Relaxed structures from a DFT study of Cl on S's site in free-standing monolayer GaS

They can include metastable forms and reference structures, such as a clean host or a free molecule. Learned potentials proposed many of the starting structures, and made any amorphous part.

A slab (ClGa72S71, charge +2, net moment 1 μB), relaxed in r2SCAN+rVV10:
144
Lattice="21.4627 0 0 -10.7314 18.5873 0 0 0 21" pbc="T T F"
S 0.001 2.065 8.2
S 3.593 2.062 8.187
S 7.156 2.067 8.203
S 10.732 2.067 8.204
S 14.308 2.068 8.202
S 17.871 2.062 8.186
S -1.792 5.178 8.187
S 1.794 5.178 8.186
S 5.366 5.162 8.212
S 8.941 5.157 8.227
S 12.524 5.158 8.223
S 16.098 5.164 8.21
S -3.579 8.262 8.203
S 0.001 8.261 8.208
S 3.58 8.261 8.204
S 7.148 8.261 8.23
S 14.316 8.261 8.223
S -5.366 11.358 8.204
S -1.793 11.353 8.227
S 1.794 11.353 8.225
S 5.368 11.358 8.203
S 8.94 11.365 8.229
S 12.525 11.364 8.226
S -7.154 14.455 8.203
S -3.584 14.455 8.226
S 3.585 14.455 8.226
S 7.156 14.455 8.202
S 10.733 14.458 8.211
S -8.931 17.543 8.186
S 8.934 17.543 8.185
S -5.365 17.555 8.207
S -1.791 17.562 8.226
S 1.791 17.562 8.228
S 5.367 17.555 8.207
S 10.733 8.26 8.261
S 0 14.456 8.262
Ga 1.807 3.108 9.203
Ga 19.658 3.108 9.201
Ga 10.733 18.567 9.201
Ga 3.58 -0.001 9.266
Ga 7.146 0.009 9.285
Ga 10.731 0.013 9.287
Ga 14.318 0.011 9.284
Ga 17.885 -0.001 9.264
Ga 5.378 3.099 9.28
Ga 8.945 3.085 9.288
Ga 12.519 3.088 9.288
Ga 16.086 3.1 9.278
Ga -3.584 6.206 9.278
Ga 0.002 6.198 9.265
Ga 3.585 6.204 9.28
Ga 7.152 6.191 9.288
Ga 10.734 6.177 9.287
Ga 14.312 6.194 9.287
Ga -5.356 9.3 9.288
Ga -1.793 9.281 9.285
Ga 1.793 9.282 9.285
Ga 5.355 9.302 9.288
Ga 8.93 9.302 9.286
Ga 12.538 9.302 9.287
Ga -7.142 12.397 9.288
Ga -3.588 12.385 9.288
Ga 0.001 12.371 9.285
Ga 3.588 12.385 9.288
Ga 7.143 12.397 9.288
Ga 10.734 12.397 9.287
Ga -8.937 15.479 9.279
Ga -5.377 15.492 9.285
Ga -1.805 15.499 9.285
Ga 1.806 15.498 9.284
Ga 5.379 15.492 9.284
Ga 8.94 15.479 9.278
Ga 1.959 3.197 11.632
Ga 19.504 3.198 11.63
Ga 10.732 18.39 11.63
Ga 3.579 -0.001 11.703
Ga 7.145 0.009 11.723
Ga 10.731 0.013 11.727
Ga 14.32 0.01 11.723
Ga 17.885 -0.001 11.702
Ga 5.391 3.102 11.723
Ga 8.946 3.086 11.727
Ga 12.518 3.088 11.727
Ga 16.072 3.103 11.721
Ga 0.001 6.198 11.703
Ga 3.594 6.214 11.723
Ga 7.153 6.192 11.728
Ga 10.734 6.177 11.731
Ga 14.311 6.195 11.727
Ga 17.869 6.216 11.722
Ga -5.358 9.3 11.727
Ga -1.791 9.28 11.724
Ga 1.791 9.281 11.724
Ga 5.356 9.303 11.728
Ga 8.93 9.302 11.732
Ga 12.538 9.302 11.731
Ga -7.142 12.395 11.727
Ga -3.588 12.385 11.728
Ga 0.001 12.371 11.73
Ga 3.588 12.385 11.728
Ga 7.143 12.396 11.727
Ga 10.734 12.395 11.728
Ga -5.378 15.494 11.723
Ga -1.806 15.499 11.729
Ga 1.806 15.499 11.729
Ga 5.379 15.494 11.723
Ga 8.936 15.466 11.722
Ga 12.53 15.466 11.723
Cl 0.002 2.065 12.669
S 3.573 2.066 12.8
S 7.153 2.065 12.812
S 10.733 2.067 12.814
S 14.311 2.066 12.81
S 17.892 2.065 12.797
S -1.785 5.159 12.799
S 1.787 5.158 12.8
S 5.364 5.162 12.801
S 8.941 5.157 12.791
S 12.525 5.157 12.794
S 16.1 5.162 12.8
S 0 8.245 12.794
S -3.576 8.259 12.811
S 3.577 8.259 12.811
S 7.148 8.261 12.788
S 10.733 8.26 12.758
S 14.316 8.26 12.794
S -1.792 11.35 12.788
S -5.366 11.358 12.814
S 1.793 11.35 12.789
S 5.367 11.359 12.815
S 8.94 11.366 12.789
S 12.525 11.365 12.792
S -7.155 14.458 12.811
S -3.586 14.458 12.788
S 0 14.457 12.754
S 3.588 14.458 12.788
S 7.156 14.459 12.811
S 10.732 14.46 12.801
S -8.945 17.559 12.799
S -5.379 17.563 12.794
S -1.794 17.563 12.788
S 1.795 17.563 12.786
S 5.381 17.563 12.793
S 8.947 17.56 12.798

A slab (ClGa72S71, charge +1), relaxed in r2SCAN+rVV10:
144
Lattice="21.4627 0 0 -10.7314 18.5873 0 0 0 21" pbc="T T F"
S 0.001 2.065 8.206
S 3.595 2.062 8.192
S 7.16 2.066 8.216
S 10.732 2.066 8.217
S 14.304 2.066 8.213
S 17.87 2.062 8.193
S -1.793 5.18 8.192
S 1.795 5.179 8.194
S 5.372 5.166 8.217
S 8.945 5.164 8.216
S 12.519 5.164 8.216
S 16.092 5.167 8.216
S -3.579 8.265 8.215
S 0.001 8.267 8.212
S 3.581 8.265 8.214
S 7.157 8.262 8.217
S 10.732 8.261 8.217
S 14.307 8.262 8.216
S -5.365 11.359 8.217
S -1.788 11.36 8.216
S 1.789 11.36 8.215
S 5.367 11.359 8.216
S 8.943 11.357 8.216
S 12.521 11.357 8.217
S -7.151 14.452 8.215
S -3.576 14.456 8.216
S 0 14.457 8.215
S 3.577 14.456 8.214
S 7.153 14.452 8.214
S 10.732 14.45 8.216
S -8.93 17.542 8.194
S 8.932 17.542 8.191
S -5.361 17.552 8.214
S -1.787 17.554 8.215
S 1.788 17.554 8.214
S 5.362 17.552 8.211
Ga 1.809 3.109 9.207
Ga 19.656 3.11 9.205
Ga 10.732 18.565 9.206
Ga 7.163 -0.001 9.289
Ga 10.732 0 9.291
Ga 14.302 0 9.287
Ga 5.382 3.103 9.284
Ga 8.949 3.102 9.292
Ga 12.515 3.102 9.291
Ga 16.08 3.103 9.282
Ga 0 6.207 9.269
Ga 3.592 6.208 9.283
Ga 7.165 6.201 9.292
Ga 10.732 6.199 9.293
Ga 14.299 6.202 9.291
Ga 17.873 6.208 9.283
Ga -1.791 9.3 9.289
Ga 1.793 9.3 9.288
Ga 5.372 9.297 9.292
Ga 8.946 9.292 9.293
Ga 12.518 9.292 9.293
Ga 16.091 9.297 9.292
Ga -3.577 12.391 9.292
Ga 0.001 12.393 9.291
Ga 3.578 12.392 9.291
Ga 7.155 12.385 9.291
Ga 10.732 12.38 9.292
Ga 14.309 12.385 9.292
Ga -5.361 15.483 9.289
Ga -1.786 15.489 9.291
Ga 1.788 15.489 9.29
Ga 5.362 15.483 9.287
Ga 8.94 15.472 9.282
Ga 12.524 15.472 9.283
Ga -7.144 18.583 9.27
Ga 7.146 18.582 9.267
Ga 1.963 3.197 11.634
Ga 19.501 3.199 11.631
Ga 10.732 18.387 11.632
Ga 7.161 -0.001 11.726
Ga 10.732 0 11.729
Ga 14.304 0 11.724
Ga 5.396 3.106 11.726
Ga 8.95 3.103 11.73
Ga 12.514 3.102 11.729
Ga 16.067 3.107 11.724
Ga 0 6.206 11.706
Ga 3.601 6.218 11.725
Ga 7.167 6.203 11.73
Ga 10.732 6.199 11.732
Ga 14.297 6.203 11.73
Ga 17.864 6.218 11.725
Ga -1.79 9.299 11.726
Ga 1.791 9.299 11.726
Ga 5.373 9.298 11.73
Ga 8.946 9.292 11.732
Ga 12.518 9.292 11.732
Ga 16.09 9.297 11.73
Ga -3.577 12.391 11.73
Ga 0.001 12.393 11.729
Ga 3.578 12.392 11.729
Ga 7.155 12.383 11.73
Ga 10.732 12.378 11.73
Ga 14.309 12.383 11.731
Ga -5.362 15.485 11.727
Ga -1.787 15.489 11.729
Ga 1.788 15.489 11.728
Ga 5.363 15.485 11.724
Ga 8.936 15.459 11.724
Ga 12.528 15.458 11.726
Ga -7.145 18.584 11.706
Ga 7.147 18.582 11.704
Cl 0.001 2.065 12.667
S 3.574 2.065 12.802
S 7.157 2.064 12.806
S 10.732 2.065 12.806
S 14.307 2.064 12.805
S 17.891 2.064 12.797
S -1.786 5.16 12.8
S 1.787 5.16 12.798
S 5.37 5.165 12.803
S 8.945 5.164 12.809
S 12.519 5.164 12.808
S 16.095 5.165 12.802
S -3.577 8.263 12.806
S 0.001 8.25 12.795
S 3.578 8.263 12.807
S 7.156 8.262 12.808
S 10.732 8.261 12.808
S 14.308 8.262 12.808
S -5.365 11.359 12.807
S -1.787 11.357 12.805
S 1.789 11.357 12.804
S 5.366 11.359 12.806
S 8.943 11.358 12.808
S 12.521 11.358 12.808
S -7.152 14.455 12.807
S -3.578 14.458 12.805
S 0.001 14.457 12.804
S 3.579 14.459 12.804
S 7.153 14.456 12.805
S 10.732 14.453 12.803
S -8.944 17.558 12.799
S -5.375 17.56 12.796
S -1.79 17.555 12.805
S 1.792 17.555 12.803
S 5.376 17.561 12.794
S 8.945 17.558 12.799

A slab (ClGa72S71, net moment 1 μB), relaxed in r2SCAN+rVV10:
144
Lattice="21.4627 0 0 -10.7314 18.5873 0 0 0 21" pbc="T T F"
S 0.035 2.046 8.145
S 3.597 2.06 8.212
S 7.164 2.064 8.222
S 10.736 2.066 8.234
S 14.307 2.069 8.227
S 17.858 2.052 8.162
S -1.79 5.195 8.161
S 1.792 5.166 8.221
S 5.37 5.165 8.223
S 8.946 5.164 8.229
S 12.522 5.164 8.239
S -3.581 8.262 8.227
S -0.001 8.268 8.235
S 3.577 8.261 8.228
S 7.155 8.263 8.23
S 10.732 8.261 8.233
S 14.31 8.26 8.239
S -5.364 11.355 8.234
S -1.787 11.357 8.235
S 1.79 11.36 8.229
S 5.366 11.36 8.233
S 8.942 11.359 8.23
S 12.521 11.357 8.23
S -7.147 14.45 8.222
S -3.572 14.453 8.229
S 0.003 14.455 8.231
S 3.578 14.456 8.23
S 7.154 14.457 8.229
S 10.732 14.452 8.224
S -8.928 17.54 8.212
S -5.354 17.549 8.22
S -1.782 17.553 8.228
S 1.791 17.555 8.234
S 5.36 17.553 8.236
S 8.942 17.551 8.222
S 16.098 5.163 8.264
Ga 0.01 0.008 9.238
Ga -1.786 3.097 9.179
Ga 1.787 3.086 9.237
Ga 7.164 -0.001 9.298
Ga 10.736 0.001 9.306
Ga 14.306 0.017 9.309
Ga 17.881 0.02 9.283
Ga 5.382 3.101 9.292
Ga 8.951 3.099 9.302
Ga 12.531 3.095 9.311
Ga 16.121 3.097 9.33
Ga -3.563 6.177 9.329
Ga -0.019 6.19 9.283
Ga 3.583 6.198 9.297
Ga 7.16 6.198 9.301
Ga 10.735 6.195 9.308
Ga 14.306 6.198 9.322
Ga -5.358 9.287 9.312
Ga -1.804 9.289 9.309
Ga 1.787 9.296 9.305
Ga 5.366 9.294 9.304
Ga 8.945 9.293 9.305
Ga 12.522 9.292 9.308
Ga -7.151 12.385 9.303
Ga -3.575 12.387 9.307
Ga 0 12.39 9.306
Ga 3.575 12.393 9.306
Ga 7.155 12.392 9.304
Ga 10.733 12.386 9.302
Ga -5.359 15.483 9.298
Ga -1.784 15.487 9.304
Ga 1.79 15.491 9.306
Ga 5.363 15.49 9.305
Ga 8.945 15.484 9.298
Ga 12.526 15.474 9.292
Ga -7.141 18.58 9.283
Ga 19.016 3.479 11.435
Ga 7.161 -0.002 11.735
Ga 10.734 0.001 11.744
Ga 14.304 0.017 11.749
Ga 17.884 0.034 11.722
Ga 1.883 3.133 11.672
Ga 5.39 3.102 11.73
Ga 8.946 3.099 11.739
Ga -0.029 6.181 11.722
Ga 3.583 6.198 11.735
Ga 7.157 6.198 11.739
Ga 10.729 6.197 11.745
Ga -1.805 9.29 11.749
Ga 1.783 9.294 11.739
Ga 5.364 9.293 11.742
Ga 8.942 9.295 11.742
Ga 12.518 9.296 11.745
Ga -7.153 12.389 11.74
Ga -3.576 12.39 11.744
Ga 0 12.391 11.743
Ga 3.574 12.394 11.743
Ga 7.154 12.394 11.742
Ga 10.731 12.388 11.74
Ga -5.36 15.485 11.736
Ga -1.785 15.488 11.741
Ga 1.789 15.49 11.743
Ga 5.363 15.495 11.74
Ga 8.944 15.484 11.736
Ga 12.529 15.467 11.73
Ga 10.748 18.489 11.672
Ga -7.141 18.58 11.72
Ga 12.518 3.096 11.751
Ga 16.085 3.103 11.765
Ga 14.294 6.205 11.758
Ga 17.876 6.203 11.764
Ga -5.364 9.298 11.751
Cl 0.099 2.009 12.753
S 3.591 2.063 12.796
S 7.157 2.063 12.813
S 10.721 2.065 12.818
S 1.779 5.142 12.793
S 5.366 5.161 12.811
S 8.937 5.163 12.816
S 12.506 5.164 12.825
S 16.074 5.177 12.834
S 0 8.25 12.801
S -3.589 8.293 12.85
S 3.573 8.254 12.815
S 7.152 8.261 12.816
S 10.727 8.264 12.818
S 14.301 8.274 12.826
S -5.37 11.369 12.819
S -1.786 11.361 12.818
S 1.789 11.357 12.818
S 5.365 11.359 12.815
S 8.942 11.361 12.816
S 12.518 11.365 12.817
S -7.15 14.457 12.814
S -3.576 14.459 12.815
S 0.002 14.456 12.817
S 3.58 14.458 12.818
S 7.158 14.465 12.815
S 10.734 14.459 12.812
S -8.933 17.545 12.797
S -5.365 17.555 12.807
S -1.789 17.553 12.815
S 1.788 17.552 12.818
S 5.376 17.562 12.801
S 8.957 17.575 12.793
S 17.875 2.049 12.855
S 14.275 2.06 12.85
S -1.78 5.181 12.855

A slab (ClGa72S71, net moment 1 μB), relaxed in r2SCAN+rVV10:
144
Lattice="21.4627 0 0 -10.7314 18.5873 0 0 0 21" pbc="T T F"
S 17.821 2.016 7.95
S -1.778 5.245 7.951
S 16.093 5.167 8.05
S -0.051 2.095 8.098
S 7.135 2.065 8.105
S 10.713 2.063 8.083
S 14.281 2.06 8.06
S 5.358 5.164 8.112
S 8.932 5.164 8.096
S 12.508 5.166 8.068
S -3.586 8.288 8.06
S 0.009 8.274 8.091
S 3.575 8.251 8.116
S 7.149 8.262 8.107
S 10.722 8.267 8.089
S 14.301 8.271 8.068
S -5.373 11.376 8.084
S -1.788 11.37 8.087
S 1.793 11.36 8.102
S 5.366 11.359 8.114
S 8.939 11.364 8.108
S 12.513 11.369 8.096
S -7.163 14.473 8.105
S -3.583 14.465 8.101
S -0.002 14.458 8.097
S 3.579 14.453 8.102
S 7.162 14.464 8.117
S 10.727 14.464 8.112
S 1.78 17.549 8.086
S 5.359 17.541 8.09
S -5.377 17.561 8.116
S -1.799 17.556 8.1
S 3.544 2.07 8.168
S 1.789 5.14 8.152
S -8.963 17.581 8.167
S 8.964 17.567 8.152
Ga 19.521 3.187 9.027
Ga 17.868 0.022 9.147
Ga 12.51 3.099 9.145
Ga 16.101 3.087 9.106
Ga -3.565 6.199 9.107
Ga -0.027 6.201 9.148
Ga 14.306 6.198 9.13
Ga -5.371 9.302 9.146
Ga 7.15 0.001 9.183
Ga 10.728 0.002 9.163
Ga 14.3 0.005 9.15
Ga -0.017 0.075 9.213
Ga 1.715 3.076 9.212
Ga 5.363 3.107 9.194
Ga 8.935 3.097 9.167
Ga 3.58 6.192 9.201
Ga 7.151 6.197 9.181
Ga 10.73 6.197 9.157
Ga -1.797 9.3 9.151
Ga 1.788 9.298 9.18
Ga 5.363 9.292 9.186
Ga 8.941 9.295 9.175
Ga 12.518 9.295 9.157
Ga -7.157 12.399 9.168
Ga -3.58 12.394 9.164
Ga -0.001 12.393 9.17
Ga 3.575 12.393 9.182
Ga 7.154 12.395 9.186
Ga 10.729 12.394 9.181
Ga -5.369 15.492 9.184
Ga -1.79 15.49 9.173
Ga 1.787 15.49 9.17
Ga 5.362 15.489 9.18
Ga 8.947 15.49 9.202
Ga 12.511 15.488 9.194
Ga -7.15 18.585 9.217
Ga 19.588 3.148 11.431
Ga 16.118 3.093 11.545
Ga -3.562 6.182 11.546
Ga 10.74 0.002 11.601
Ga 14.309 0.011 11.588
Ga 17.885 0.036 11.587
Ga 5.407 3.103 11.627
Ga 8.957 3.097 11.604
Ga 12.525 3.099 11.582
Ga -0.031 6.179 11.588
Ga 3.584 6.19 11.638
Ga 7.159 6.198 11.619
Ga 10.737 6.197 11.595
Ga 14.31 6.195 11.566
Ga -5.364 9.289 11.583
Ga -1.797 9.289 11.589
Ga 1.784 9.289 11.615
Ga 5.364 9.292 11.624
Ga 8.944 9.293 11.613
Ga 12.522 9.289 11.595
Ga -7.146 12.38 11.605
Ga -3.574 12.384 11.602
Ga 0.001 12.388 11.607
Ga 3.575 12.393 11.619
Ga 7.155 12.395 11.624
Ga 10.731 12.387 11.619
Ga -5.356 15.48 11.622
Ga -1.782 15.486 11.61
Ga 1.792 15.491 11.607
Ga 5.367 15.497 11.615
Ga 8.951 15.487 11.638
Ga 12.536 15.451 11.627
Ga -7.126 18.571 11.65
Ga -3.564 18.583 11.621
Ga 1.848 3.098 11.659
Ga -10.701 18.536 11.66
S 14.313 2.076 12.647
S 17.898 2.092 12.644
S -1.806 5.14 12.645
S 16.105 5.159 12.614
S -3.584 8.253 12.649
S 3.637 2.063 12.712
S 7.183 2.062 12.697
S 10.744 2.068 12.672
S 1.765 5.156 12.697
S 5.376 5.164 12.709
S 8.953 5.163 12.678
S 12.529 5.165 12.656
S -0.011 8.247 12.665
S 3.571 8.258 12.701
S 7.157 8.262 12.693
S 10.736 8.259 12.675
S 14.312 8.253 12.656
S -5.361 11.347 12.673
S -1.787 11.35 12.674
S 1.786 11.355 12.689
S 5.364 11.36 12.695
S 8.943 11.356 12.693
S 12.525 11.351 12.679
S -7.138 14.434 12.698
S -3.566 14.446 12.685
S 10.736 14.447 12.709
S 0.006 14.454 12.682
S 3.579 14.462 12.689
S 7.154 14.464 12.701
S -8.91 17.504 12.712
S -5.34 17.54 12.713
S -1.773 17.551 12.684
S 1.797 17.559 12.673
S 5.372 17.573 12.665
S 8.937 17.579 12.697
Cl 0.333 1.874 13.05

A slab (ClGa72S71, net moment 1 μB), relaxed in r2SCAN+rVV10:
144
Lattice="21.4627 0 0 -10.7314 18.5873 0 0 0 21" pbc="T T F"
S 0.038 2.044 8.145
S 17.861 2.05 8.162
S 3.6 2.058 8.211
S 7.166 2.062 8.222
S 10.739 2.065 8.234
S 14.308 2.067 8.226
S -1.787 5.193 8.162
S 1.795 5.165 8.22
S 5.373 5.163 8.224
S 8.949 5.162 8.229
S 12.525 5.162 8.24
S -3.578 8.262 8.226
S 0.001 8.266 8.235
S 3.58 8.26 8.228
S 7.158 8.261 8.23
S 10.735 8.259 8.233
S 14.312 8.258 8.24
S -5.361 11.354 8.234
S -1.784 11.356 8.233
S 1.793 11.358 8.228
S 5.369 11.358 8.233
S 8.945 11.356 8.23
S 12.524 11.355 8.229
S -7.145 14.448 8.223
S -3.569 14.451 8.228
S 0.006 14.454 8.23
S 3.58 14.454 8.228
S 7.158 14.455 8.228
S 10.735 14.451 8.224
S -8.925 17.539 8.211
S -5.352 17.547 8.22
S 8.945 17.549 8.22
S -1.78 17.551 8.228
S 1.794 17.553 8.233
S 5.363 17.552 8.235
S 16.1 5.162 8.264
Ga 0.013 0.006 9.237
Ga -1.783 3.095 9.18
Ga 1.791 3.084 9.237
Ga 10.739 0 9.305
Ga 14.308 0.014 9.309
Ga 17.885 0.018 9.282
Ga 5.384 3.098 9.292
Ga 8.953 3.097 9.302
Ga 12.533 3.094 9.312
Ga 16.122 3.094 9.327
Ga -3.561 6.177 9.327
Ga -0.016 6.188 9.282
Ga 3.585 6.196 9.297
Ga 7.163 6.196 9.302
Ga 10.738 6.194 9.308
Ga 14.309 6.196 9.323
Ga -5.355 9.285 9.312
Ga -1.801 9.288 9.309
Ga 1.791 9.295 9.304
Ga 5.369 9.292 9.304
Ga 8.948 9.291 9.305
Ga 12.525 9.29 9.308
Ga -7.148 12.384 9.303
Ga -3.573 12.386 9.306
Ga 0.003 12.388 9.305
Ga 3.578 12.391 9.305
Ga 7.158 12.39 9.304
Ga 10.736 12.385 9.302
Ga -8.934 15.474 9.292
Ga -5.357 15.481 9.297
Ga -1.781 15.486 9.303
Ga 1.793 15.489 9.305
Ga 5.366 15.488 9.303
Ga 8.947 15.483 9.297
Ga -7.139 18.579 9.283
Ga -3.565 18.584 9.297
Ga 19.018 3.477 11.434
Ga 10.737 -0.001 11.743
Ga 14.307 0.015 11.748
Ga 17.887 0.031 11.721
Ga 1.887 3.132 11.671
Ga 5.392 3.099 11.73
Ga 8.949 3.097 11.739
Ga -0.026 6.179 11.721
Ga 3.585 6.196 11.735
Ga 7.16 6.197 11.739
Ga 10.731 6.195 11.745
Ga -1.802 9.288 11.748
Ga 1.787 9.292 11.738
Ga 5.367 9.291 11.742
Ga 8.945 9.293 11.743
Ga 12.521 9.295 11.745
Ga -7.151 12.387 11.739
Ga -3.573 12.388 11.743
Ga 0.003 12.389 11.742
Ga 3.577 12.392 11.742
Ga 7.158 12.392 11.742
Ga 10.734 12.387 11.739
Ga -8.931 15.467 11.73
Ga -5.357 15.483 11.735
Ga -1.782 15.486 11.74
Ga 1.793 15.489 11.742
Ga 5.366 15.492 11.738
Ga 8.947 15.483 11.735
Ga 10.751 18.486 11.671
Ga -7.138 18.578 11.719
Ga -3.567 18.584 11.735
Ga 12.521 3.094 11.751
Ga 16.093 3.104 11.763
Ga 14.297 6.203 11.759
Ga 17.878 6.197 11.763
Ga -5.361 9.296 11.751
Cl 0.098 2.009 12.752
S 3.592 2.06 12.798
S 7.159 2.061 12.813
S 10.724 2.063 12.818
S 14.28 2.059 12.848
S 1.782 5.14 12.793
S 5.368 5.159 12.81
S 8.94 5.161 12.817
S 12.508 5.162 12.826
S 16.076 5.176 12.837
S 0.003 8.248 12.8
S -3.586 8.289 12.848
S 3.576 8.253 12.814
S 7.155 8.259 12.816
S 10.73 8.262 12.819
S 14.304 8.273 12.826
S -5.367 11.367 12.818
S -1.783 11.359 12.817
S 1.792 11.355 12.817
S 5.368 11.358 12.814
S 8.945 11.36 12.816
S 12.52 11.363 12.817
S -7.148 14.456 12.813
S -3.573 14.457 12.814
S 0.005 14.454 12.815
S 3.583 14.456 12.817
S 7.161 14.463 12.814
S 10.737 14.457 12.81
S -8.93 17.545 12.798
S -5.362 17.553 12.806
S -1.786 17.551 12.814
S 1.791 17.55 12.817
S 5.379 17.559 12.8
S 8.96 17.573 12.793
S 17.88 2.046 12.855
S -1.774 5.179 12.855

A slab (ClGa72S71, charge +1), relaxed in HSE06:
144
Lattice="21.5908 0 0 -10.7954 18.6982 0 0 0 21" pbc="T T F"
S 0 2.078 8.212
S 3.616 2.074 8.19
S 7.202 2.078 8.212
S 10.796 2.077 8.213
S 14.389 2.078 8.212
S 17.975 2.073 8.19
S -1.804 5.211 8.19
S 1.804 5.211 8.191
S 5.403 5.197 8.212
S 8.998 5.195 8.211
S 12.593 5.195 8.212
S 16.188 5.197 8.212
S -3.601 8.314 8.211
S 0 8.315 8.21
S 3.601 8.314 8.211
S 7.199 8.312 8.212
S 10.796 8.31 8.212
S 14.392 8.312 8.211
S -5.397 11.427 8.213
S -1.799 11.428 8.213
S 1.8 11.428 8.213
S 5.398 11.427 8.213
S 8.996 11.425 8.212
S 12.595 11.425 8.211
S -7.195 14.539 8.211
S -3.597 14.542 8.213
S 0 14.543 8.214
S 3.598 14.542 8.213
S 7.195 14.539 8.212
S 10.796 14.537 8.212
S -8.984 17.647 8.191
S 8.984 17.647 8.19
S -5.393 17.657 8.21
S -1.798 17.659 8.213
S 1.798 17.659 8.214
S 5.394 17.657 8.211
Ga 1.822 3.13 9.197
Ga 19.769 3.13 9.194
Ga 10.795 18.672 9.195
Ga 7.205 0 9.277
Ga 10.796 0 9.28
Ga 14.387 0 9.278
Ga 5.415 3.123 9.271
Ga 9.002 3.12 9.279
Ga 12.589 3.12 9.279
Ga 16.176 3.123 9.271
Ga 0 6.244 9.259
Ga 3.613 6.245 9.271
Ga 7.208 6.239 9.278
Ga 10.796 6.235 9.279
Ga 14.383 6.239 9.278
Ga 17.978 6.245 9.271
Ga 8.999 9.348 9.279
Ga 12.592 9.348 9.279
Ga -1.802 9.356 9.277
Ga 1.803 9.356 9.277
Ga 5.404 9.352 9.279
Ga 16.187 9.353 9.278
Ga -3.598 12.465 9.28
Ga 0 12.467 9.28
Ga 3.599 12.465 9.28
Ga 7.198 12.458 9.279
Ga 10.795 12.453 9.278
Ga 14.394 12.458 9.278
Ga -5.394 15.576 9.277
Ga -1.797 15.581 9.28
Ga 1.798 15.581 9.28
Ga 5.394 15.576 9.278
Ga 8.993 15.564 9.271
Ga 12.598 15.564 9.271
Ga -7.188 18.693 9.259
Ga 7.188 18.693 9.259
Ga 1.98 3.219 11.646
Ga 19.607 3.224 11.644
Ga 10.796 18.488 11.645
Ga 7.203 -0.001 11.738
Ga 10.796 0 11.742
Ga 14.389 -0.001 11.739
Ga 5.43 3.126 11.738
Ga 9.004 3.121 11.741
Ga 12.587 3.121 11.742
Ga 16.16 3.126 11.737
Ga 0 6.242 11.719
Ga 7.21 6.24 11.74
Ga 10.796 6.236 11.742
Ga 14.381 6.24 11.741
Ga 3.623 6.256 11.737
Ga 17.967 6.257 11.737
Ga 8.999 9.348 11.742
Ga 12.592 9.348 11.741
Ga -1.801 9.355 11.738
Ga 1.802 9.354 11.738
Ga 5.406 9.353 11.741
Ga 16.185 9.354 11.741
Ga -3.598 12.465 11.742
Ga 0 12.467 11.742
Ga 3.599 12.465 11.742
Ga 7.197 12.457 11.742
Ga 10.795 12.451 11.741
Ga 14.394 12.456 11.741
Ga 8.989 15.549 11.738
Ga 12.603 15.548 11.737
Ga -5.394 15.577 11.738
Ga -1.798 15.581 11.742
Ga 1.798 15.581 11.742
Ga 5.394 15.578 11.739
Ga -7.188 18.694 11.719
Ga 7.189 18.693 11.719
Cl 0.001 2.078 12.672
S 3.599 2.078 12.806
S 7.2 2.077 12.809
S 10.796 2.078 12.81
S 14.391 2.077 12.81
S 17.993 2.078 12.805
S -1.801 5.194 12.805
S 1.8 5.193 12.804
S 5.403 5.197 12.806
S 8.998 5.195 12.81
S 12.593 5.195 12.81
S 16.189 5.197 12.806
S -3.6 8.314 12.809
S 0 8.3 12.799
S 3.6 8.313 12.809
S 7.199 8.311 12.81
S 10.796 8.31 12.809
S 14.392 8.312 12.81
S -5.398 11.427 12.81
S -1.799 11.425 12.808
S 1.799 11.425 12.808
S 5.398 11.427 12.81
S 8.996 11.425 12.81
S 12.595 11.425 12.81
S -7.194 14.54 12.809
S -3.6 14.544 12.808
S 0 14.543 12.809
S 3.6 14.544 12.809
S 7.195 14.541 12.809
S 10.796 14.538 12.806
S -8.996 17.659 12.805
S -5.406 17.665 12.799
S -1.801 17.66 12.808
S 1.801 17.66 12.809
S 5.407 17.665 12.8
S 8.998 17.659 12.805
